Relaxed point defects in AlCr2N3 (P-3m1)

Each is one defect in a periodic cell, named by the atoms that it adds and removes. Nearby atoms may have rearranged, and its site needn't be the most stable one. Unless it was free, the lattice is the bulk crystal's, which may come from another functional.

One N vacancy (Al16Cr32N47, net moment 1 μB), relaxed in r2SCAN+rVV10:
95
Lattice="-2.8675 5.0082 -7.1807 -2.8675 -5.0392 -7.2027 -17.205 -10.0785 -14.4053" pbc="T T T"
Cr -20.145 -11.764 -23.985
N -20.051 -13.431 -22.743
N -18.663 -10.915 -22.743
N -20.058 -8.407 -22.738
N -17.181 -8.409 -22.738
N -18.665 -5.901 -22.727
N -15.794 -5.904 -22.725
Al -18.646 -12.6 -21.601
Al -17.207 -10.095 -21.596
Al -18.639 -7.579 -21.59
N -18.662 -9.259 -20.458
N -17.19 -6.754 -20.444
Cr -17.277 -13.446 -19.22
Cr -18.58 -10.937 -19.211
Cr -17.279 -8.419 -19.201
Cr -14.403 -8.425 -19.205
Cr -18.544 -5.917 -19.227
Cr -15.71 -5.911 -19.201
Cr -14.403 -3.4 -19.197
N -15.833 -12.597 -18.008
N -17.149 -10.085 -18.002
N -15.833 -7.573 -17.996
N -12.962 -7.576 -17.994
N -17.173 -5.061 -17.99
N -14.282 -5.063 -17.99
N -10.09 -2.561 -17.986
Cr -17.279 -11.751 -16.801
Cr -14.405 -11.749 -16.8
Cr -15.709 -9.238 -16.791
Cr -14.404 -6.725 -16.785
Cr -11.532 -6.728 -16.783
Cr -15.71 -4.213 -16.78
Cr -12.835 -4.213 -16.78
Cr -11.526 -1.711 -16.776
Cr -8.672 -1.709 -16.777
N -14.317 -8.393 -15.54
N -11.447 -8.396 -15.541
N -12.929 -5.88 -15.537
N -10.062 -5.882 -15.537
N -11.432 -3.38 -15.542
N -8.575 -3.377 -15.542
N -10.06 -0.867 -15.522
N -7.19 -0.862 -15.523
Al -14.338 -10.071 -14.415
Al -12.903 -7.566 -14.4
Al -11.466 -5.059 -14.399
Al -12.898 -2.546 -14.393
Al -10.032 -2.549 -14.397
Al -7.17 -2.536 -14.379
Al -8.601 -0.032 -14.378
Al -5.742 -0.031 -14.374
N -15.796 -9.261 -13.258
N -12.93 -9.255 -13.264
N -14.318 -6.74 -13.259
N -11.447 -6.741 -13.259
N -12.929 -4.223 -13.256
N -10.058 -4.224 -13.254
N -11.447 -1.717 -13.244
N -8.565 -1.708 -13.236
Cr -8.664 -8.408 -12.017
Cr -12.839 -5.895 -12.01
Cr -9.967 -5.895 -12.01
Cr -8.659 -3.377 -12.002
Cr -5.806 -3.375 -11.998
Cr -9.968 -0.876 -11.999
Cr -7.093 -0.846 -11.966
Cr -5.806 1.624 -11.987
N -10.095 -7.56 -10.805
N -11.413 -5.047 -10.799
N -8.544 -5.048 -10.798
N -7.222 -2.527 -10.789
N -4.367 -2.516 -10.794
N -8.526 -0.024 -10.787
N -4.366 2.472 -10.782
Cr -9.968 -4.201 -9.59
Cr -7.097 -4.196 -9.585
Cr -5.806 -1.669 -9.585
Cr -7.095 0.798 -9.606
Cr -4.207 0.835 -9.549
N -5.714 -3.379 -8.317
N -4.329 -0.829 -8.345
Al -8.601 -5.04 -7.204
Al -7.163 -2.53 -7.201
Al -4.303 -2.531 -7.194
Al -5.739 -0.014 -7.2
Al -2.87 -0.018 -7.183
N -7.197 -4.217 -6.055
N -4.325 -4.215 -6.054
N -5.711 -1.699 -6.056
N -2.85 -1.675 -6.078
N -4.327 0.819 -6.051
N -2.839 3.332 -6.031
Cr -4.233 -0.86 -4.809
N -2.808 -0.007 -3.595
Cr -1.375 0.845 -2.383
